Relaxed structures from a DFT study of a free-standing (110) film of 5 cation layers cut from rutile (P42/mnm) SnO2; bare

They can include metastable forms, forms that only their symmetry keeps from distorting, and reference structures, such as a clean host or a free molecule. Many lattices were held, and may come from another functional. Learned potentials proposed many of the starting structures, and made any amorphous part.

A film (20 O and 10 Sn atoms), relaxed in r2SCAN+rVV10:
30
Lattice="3.2005 0 0 0 6.7145 0 0 0 30.1" pbc="T T F"
O 0.001 3.342 6.978
Sn 1.602 3.344 8.146
O 1.602 1.233 8.184
O 1.602 5.455 8.185
Sn 0.001 6.702 8.439
O 0.001 3.346 9.601
O 0.002 6.71 10.426
Sn 0.002 3.353 11.639
O 1.602 2.035 11.696
O 1.602 4.671 11.691
Sn 1.602 6.71 11.75
O 0.002 6.709 13.015
O 0.002 3.358 13.729
O 1.602 1.301 15.048
Sn 0.002 0.001 15.05
Sn 1.602 3.358 15.05
O 1.602 5.415 15.052
O 0.002 3.358 16.371
O 0.002 0.007 17.085
Sn 1.602 0.006 18.35
O 1.602 2.045 18.409
O 1.602 4.681 18.404
Sn 0.002 3.363 18.461
O 0.002 0.006 19.674
O 0.002 3.37 20.499
Sn 0.002 0.015 21.66
O 1.602 1.261 21.914
O 1.602 5.483 21.917
Sn 1.602 3.373 21.954
O 0.002 3.374 23.122
